Relaxed surfaces of Hf2Y2N3 (R-3m)

Miller indices refer to the conventional cell with roughly a = 3.4 Å, c = 31.9 Å. A slab's termination, or an adsorbate's site, needn't be the most stable one. Unless it was free, the lattice is the bulk crystal's, which may come from another functional.

A (01-18) slab (10 Hf, 15 N and 10 Y atoms, net moment 0.7 μB), relaxed in r2SCAN:
35
Lattice="3.3329 0 0 0 13.3375 0 0 0 24.999" pbc="T T F"
Y 1.666 8.341 7.72
N 0 9.96 7.688
N 0 6.242 7.776
Y 1.666 11.73 7.762
N 0 0.181 7.852
Hf 1.666 4.9 7.973
Hf 1.666 1.582 8.096
N 1.666 8.338 10.016
N 1.666 4.911 10.094
Y 0 10.072 10.111
N 1.666 11.787 10.124
Hf 0 13.326 10.14
Hf 0 3.292 10.176
Y 0 6.659 10.165
N 0 3.116 12.414
Hf 1.666 11.739 12.422
Y 1.666 4.933 12.486
N 0 6.674 12.499
Y 1.666 8.416 12.513
Hf 1.666 1.61 12.577
N 0 10.233 12.585
Y 0 6.69 14.834
Hf 0 10.057 14.823
Hf 0 0.023 14.859
N 1.666 1.562 14.875
Y 0 3.277 14.888
N 1.666 8.437 14.904
N 1.666 5.011 14.983
Hf 1.666 11.767 16.903
Hf 1.666 8.449 17.026
N 0 13.167 17.147
Y 1.666 1.619 17.237
N 0 7.107 17.223
N 0 3.389 17.311
Y 1.666 5.008 17.279

A (0 1 -1 14) slab (12 Hf, 18 N and 12 Y atoms, net moment 0.9 μB), relaxed in r2SCAN:
42
Lattice="3.3329 0 0 0 17.3229 0 0 0 25.8259" pbc="T T F"
Y 0 8.651 7.772
Hf 1.666 17.176 8.062
N 1.666 10.123 8.28
N 0 16.257 8.732
Y 0 11.729 8.94
Hf 1.666 2.742 9.049
N 0 4.094 9.197
Y 1.666 5.981 9.557
N 1.666 13.347 9.693
N 0 7.646 9.853
Hf 0 14.698 10.089
Y 1.666 9.318 10.562
Hf 0 0.518 10.679
N 1.666 2.112 11.091
N 0 10.997 11.149
Y 0 3.779 11.588
Hf 1.666 12.395 11.699
N 1.666 5.457 11.86
Y 0 7.092 12.374
Hf 1.666 15.855 12.599
N 1.666 8.723 12.902
N 0 17.293 12.923
Hf 0 10.16 13.227
Y 1.666 1.601 13.452
N 0 3.236 13.966
Hf 0 13.62 14.127
Y 1.666 4.914 14.238
N 0 6.581 14.735
N 1.666 15.018 14.677
Hf 1.666 8.174 15.147
Y 0 16.697 15.264
Hf 1.666 11.317 15.737
N 1.666 1.046 15.973
N 0 12.669 16.133
Y 0 2.711 16.269
N 1.666 4.598 16.629
Hf 0 5.95 16.777
Y 1.666 14.286 16.886
N 1.666 9.758 17.094
N 0 15.892 17.546
Hf 0 8.839 17.764
Y 1.666 0.041 18.054

A (0 1 -1 17) slab (14 Hf, 21 N and 14 Y atoms, net moment 1.3 μB), relaxed in r2SCAN:
49
Lattice="3.3329 0 0 1.6665 19.6513 0 0 0 26.1709" pbc="T T F"
Y 3.333 11.651 7.54
Hf 1.666 5.59 8.211
N 1.667 13.06 8.193
N 3.333 6.894 8.473
Hf 3.333 0.475 8.67
Y 1.667 8.812 9.05
Y 3.333 14.599 9.017
N 3.333 19.134 9.222
N 3.333 10.422 9.508
Hf 3.333 3.217 9.921
N 1.667 16.142 9.931
N 1.666 4.708 10.099
Y 1.667 12.033 10.385
Hf 3.334 17.456 10.445
Y 3.333 6.424 10.861
N 3.333 13.648 11.139
N 1.667 8.039 11.265
Hf 1.666 0.903 11.355
Hf 1.667 14.984 11.822
N 3.333 2.424 11.909
Y 3.333 9.63 11.965
Y 1.666 4.043 12.549
N 1.667 11.201 12.647
N 3.333 5.668 13.085
Hf 3.334 12.604 13.118
Hf 1.666 18.384 13.053
N 1.666 0.135 13.524
Y 1.667 7.294 13.622
Y 3.333 1.707 14.206
N 3.333 8.913 14.262
Hf 3.332 16.004 14.349
Hf 1.667 10.433 14.816
N 1.666 3.297 14.906
N 1.666 17.34 15.032
Y 3.333 4.913 15.31
Hf 1.666 13.532 15.726
Y 3.332 18.955 15.786
N 1.666 6.628 16.071
Hf 3.333 8.12 16.25
N 3.332 14.846 16.24
N 3.333 0.915 16.663
N 1.667 11.854 16.949
Y 1.666 2.525 17.121
Y 1.666 16.389 17.154
Hf 3.333 10.862 17.501
N 3.333 4.443 17.698
Hf 1.666 5.747 17.96
N 3.332 17.928 17.978
Y 1.666 19.337 18.631

A (0 1 -1 11) slab (10 Hf, 15 N and 10 Y atoms, net moment 0.7 μB), relaxed in r2SCAN with the first 14 atoms held:
35
Lattice="3.3329 0 0 1.6665 15.1873 0 0 0 25.259" pbc="T T F"
N 1.666 2.557 10.689
Hf 3.333 4.049 10.797
Hf 3.333 7.318 11.291
N 1.666 8.81 11.399
Y 3.333 10.594 11.79
N 1.666 12.272 12.079
Y 3.333 13.95 12.368
N 3.333 0.546 12.76
Hf 1.666 2.037 12.867
Hf 1.666 5.307 13.361
N 3.333 6.799 13.469
Y 1.666 8.582 13.86
N 3.333 10.26 14.149
Y 1.666 11.938 14.438
Y 3.333 14.903 7.623
N 3.333 1.211 7.912
Y 1.666 2.923 8.288
N 3.333 4.628 8.554
Hf 1.666 5.946 9.004
Hf 1.666 9.221 9.335
N 3.333 10.615 9.404
Y 1.666 12.537 9.664
N 3.333 14.233 9.829
Y 3.333 0.806 10.313
N 3.333 13.68 14.76
Hf 3.333 0.148 14.992
Hf 3.333 3.395 15.34
N 1.666 4.808 15.533
Y 3.333 6.576 15.889
N 1.666 8.269 16.259
Y 3.333 9.86 16.501
N 3.333 1.944 16.822
N 1.666 11.856 16.834
Hf 3.333 13.207 16.848
Hf 1.666 1.039 17.521

A (0 1 -1 11) slab (10 Hf, 15 N and 10 Y atoms, net moment 1.8 μB), relaxed in r2SCAN:
35
Lattice="3.3329 0 0 1.6665 15.1873 0 0 0 25.1569" pbc="T T F"
Hf 1.666 5.33 7.773
N 3.333 6.638 7.795
Y 1.666 8.681 8.117
N 3.333 10.263 8.381
Y 1.666 11.957 8.825
N 3.333 13.707 9.321
N 1.666 4.732 9.759
Hf 1.666 14.987 9.791
Hf 3.333 3.152 9.856
Y 3.333 6.562 10.245
N 1.666 8.185 10.367
Y 3.333 9.878 10.783
N 1.666 11.545 11.134
Hf 3.333 13.013 11.505
Hf 1.666 1.442 11.83
N 3.333 2.958 11.986
Y 1.666 4.58 12.308
N 3.333 6.237 12.578
Y 1.666 7.895 12.849
N 3.333 9.516 13.171
Hf 1.666 11.033 13.326
Hf 1.666 14.649 13.652
N 1.666 0.929 14.023
Y 3.333 2.597 14.374
N 1.666 4.29 14.79
Y 3.333 5.913 14.912
Hf 3.333 9.323 15.301
N 1.666 7.743 15.398
Hf 3.333 12.675 15.366
N 1.666 13.955 15.836
Y 1.666 0.517 16.332
N 3.333 2.212 16.776
Y 1.666 3.794 17.04
N 3.333 5.836 17.362
Hf 1.666 7.145 17.384

A (0 1 -1 20) slab (16 Hf, 24 N and 16 Y atoms, net moment 0.4 μB), relaxed in r2SCAN with the first 20 atoms held:
56
Lattice="3.3329 0 0 0 22.1117 0 0 0 26.7499" pbc="T T F"
N 0 12.188 11.446
Y 1.666 2.504 11.916
Hf 0 19.1 11.938
Y 0 8.074 11.991
Hf 1.666 13.589 11.968
N 1.666 20.501 12.46
N 0 4.033 12.664
N 1.666 9.676 12.868
Y 0 22.103 13.337
Y 1.666 5.562 13.412
Hf 0 11.077 13.39
Hf 1.666 16.588 13.36
N 0 17.99 13.882
N 1.666 1.521 14.086
N 0 7.164 14.289
Y 0 3.05 14.834
Hf 1.666 8.565 14.812
Hf 0 14.076 14.782
Y 1.666 19.592 14.759
N 1.666 15.478 15.304
Y 0 10.317 7.7
Hf 1.666 4.401 7.826
N 0 5.694 8.246
N 1.666 11.674 8.399
Y 1.666 7.501 9.018
Hf 0 1.938 9.097
Y 0 13.175 9.249
Hf 1.666 18.849 9.155
N 0 17.751 9.402
N 0 9.06 9.635
N 1.666 3.38 9.66
N 1.666 14.743 10.046
Y 0 4.999 10.546
Y 1.666 10.61 10.6
Hf 0 16.043 10.575
Hf 1.666 21.571 10.584
N 0 0.893 11.025
N 1.666 6.571 11.162
N 0 21.095 15.588
N 1.666 4.661 15.725
Y 0 17.055 16.15
Y 1.666 0.555 16.204
Hf 0 6.095 16.166
Hf 1.666 11.622 16.175
N 0 12.923 16.704
N 0 2.174 17.09
N 1.666 18.605 17.115
N 1.666 9.915 17.348
Y 1.666 14.49 17.501
Hf 0 8.817 17.595
Hf 1.666 3.616 17.653
Y 0 20.165 17.732
N 0 15.991 18.351
N 1.666 21.971 18.504
Hf 0 1.152 18.924
Y 1.666 17.349 19.05

A (0001) slab (2 Hf, 3 N and 2 Y atoms, net moment 1.2 μB), relaxed in r2SCAN with the first 3 atoms held:
7
Lattice="3.3329 0 0 -1.6665 2.8864 0 0 0 24.64" pbc="T T F"
Y 0 1.924 10.459
N 0 0 12.012
Hf 1.666 0.962 13.156
Y 0 0 7.675
N 1.666 0.962 8.981
Hf 0 0 15.932
N 1.666 0.962 16.487

A (1 0 -1 22) slab (16 Hf, 24 N and 16 Y atoms, net moment 4.5 μB), relaxed in r2SCAN:
56
Lattice="3.3329 0 0 0 23.8052 0 0 0 25.4498" pbc="T T F"
Y 1.666 12.912 7.571
Hf 0 1.058 8.005
N 1.666 10.809 8.206
Y 1.666 8.608 8.426
Hf 0 20.642 8.52
N 0 2.964 8.628
N 0 18.672 8.713
Y 0 16.053 8.755
N 0 13.491 9.038
Hf 1.666 3.918 9.292
N 1.666 6.001 9.491
Y 0 11.096 9.73
N 1.666 21.009 9.884
Hf 1.666 23.263 9.959
N 0 8.751 10.189
N 1.666 16.144 10.338
Y 1.666 18.542 10.281
Hf 0 6.605 10.538
Y 1.666 13.769 10.854
Hf 0 1.89 11.221
N 1.666 11.411 11.504
N 0 23.474 11.53
Hf 1.666 9.184 11.785
Y 0 21.085 11.794
N 0 18.699 12.018
Y 0 16.298 12.23
Hf 1.666 4.341 12.538
N 0 13.94 12.616
N 1.666 2.165 12.834
Hf 0 11.765 12.912
Y 1.666 23.613 13.22
N 1.666 21.212 13.432
Hf 0 6.921 13.665
Y 1.666 18.826 13.656
N 0 4.695 13.946
N 1.666 16.437 13.919
Hf 1.666 14.216 14.228
Y 0 2.337 14.596
Hf 1.666 9.501 14.912
N 0 23.767 15.111
Y 0 21.369 15.169
N 1.666 7.355 15.26
Hf 0 16.648 15.491
N 0 18.901 15.566
Y 1.666 5.01 15.72
N 0 10.105 15.959
Hf 0 12.187 16.158
N 1.666 2.615 16.412
Y 1.666 0.053 16.695
N 1.666 21.239 16.737
N 1.666 13.142 16.822
Hf 1.666 19.269 16.93
Y 0 7.497 17.024
N 0 5.297 17.244
Hf 1.666 15.047 17.445
Y 0 3.193 17.879

A (0 1 -1 20) slab (16 Hf, 24 N and 16 Y atoms, net moment 7.5 μB), relaxed in r2SCAN:
56
Lattice="3.3329 0 0 0 22.1117 0 0 0 29.5483" pbc="T T F"
Hf 0 13.976 7.785
N 1.666 15.234 8.144
Hf 1.666 11.403 9.051
Y 0 17.127 9.054
N 0 12.875 9.557
N 1.666 18.573 9.772
Hf 0 8.999 10.486
Y 1.666 14.475 10.484
Y 0 20.072 10.697
N 1.666 10.379 11.016
N 0 16.013 11.062
N 1.666 21.603 11.715
Y 0 11.947 11.841
Hf 1.666 6.545 11.92
Y 1.666 17.505 11.945
N 0 7.904 12.448
Hf 0 0.593 12.528
N 1.666 13.48 12.589
N 0 19.005 12.773
Y 1.666 9.524 13.303
Y 0 14.994 13.349
Hf 0 3.991 13.427
Hf 1.666 20.295 13.588
N 1.666 5.456 13.82
N 0 11.056 14.064
N 1.666 16.466 14.127
Hf 0 17.872 14.697
Y 0 7.07 14.755
Y 1.666 12.565 14.793
Hf 1.666 1.763 14.852
N 0 3.168 15.421
N 1.666 8.579 15.484
N 0 14.178 15.729
Hf 0 21.451 15.96
Hf 1.666 15.643 16.122
Y 1.666 4.641 16.2
Y 0 10.111 16.246
N 1.666 0.629 16.775
N 0 6.154 16.96
Hf 1.666 19.041 17.021
N 1.666 11.73 17.1
Y 0 2.129 17.603
Hf 0 13.089 17.628
Y 1.666 7.687 17.708
N 0 20.143 17.833
N 1.666 3.621 18.486
N 0 9.256 18.532
Y 1.666 21.674 18.851
Y 0 5.16 19.065
Hf 1.666 10.635 19.062
N 0 1.061 19.777
N 1.666 6.759 19.991
Y 1.666 2.507 20.494
Hf 0 8.231 20.497
N 0 4.4 21.404
Hf 1.666 5.659 21.764

A (0 1 -1 23) slab (18 Hf, 27 N and 18 Y atoms, net moment 1.5 μB), relaxed in r2SCAN with the first 30 atoms held:
63
Lattice="3.3329 0 0 1.6665 24.6647 0 0 0 29.0336" pbc="T T F"
N 1.666 20.053 11.859
N 3.333 6.219 12.076
Y 1.666 15.914 12.165
Hf 3.333 21.422 12.461
N 1.666 11.841 12.605
Hf 3.333 2.261 12.749
Y 1.666 7.768 13.044
N 3.333 17.463 13.133
N 1.666 3.629 13.351
Y 3.333 13.325 13.44
Hf 1.666 18.832 13.735
N 3.333 9.251 13.879
Hf 3.333 24.336 14.023
Y 3.333 5.178 14.319
N 1.666 14.873 14.408
N 3.333 1.04 14.626
Y 1.666 10.735 14.715
Hf 3.333 16.242 15.01
N 1.666 6.662 15.154
Hf 1.666 21.746 15.298
Y 1.666 2.588 15.594
N 3.333 12.284 15.683
N 3.333 23.115 15.9
Y 3.333 8.145 15.989
Hf 1.666 13.653 16.285
N 3.333 4.072 16.429
Hf 3.333 19.156 16.573
Y 0 -0.001 16.868
N 1.666 9.694 16.957
N 1.666 20.525 17.175
Hf 3.333 12.591 7.826
N 1.666 13.833 8.273
Hf 1.666 9.911 8.957
Y 3.333 15.636 9.25
N 3.333 11.413 9.53
N 1.666 17.041 10.016
Hf 3.333 7.438 10.197
Y 1.666 12.951 10.56
N 1.666 8.805 10.823
Y 3.333 18.521 10.943
N 3.333 14.467 11.247
Hf 1.666 24.273 11.206
N 3.333 23.158 11.362
Hf 1.666 4.882 11.479
Y 3.333 10.331 11.761
Y 1.666 5.593 17.274
Hf 3.333 11.023 17.565
Hf 1.666 16.736 17.652
N 1.666 1.451 17.785
Y 3.333 22.032 18.111
N 3.333 7.121 18.199
Y 3.333 2.989 18.474
N 3.333 17.817 18.49
Hf 1.666 8.481 18.832
N 1.666 23.532 19.163
Y 1.666 19.363 19.301
N 1.666 4.537 19.483
Y 1.666 0.384 19.866
Hf 3.333 6.022 20.084
N 3.333 20.846 20.238
N 3.333 2.155 20.75
Y 1.666 22.149 21.02
Hf 1.666 3.406 21.212
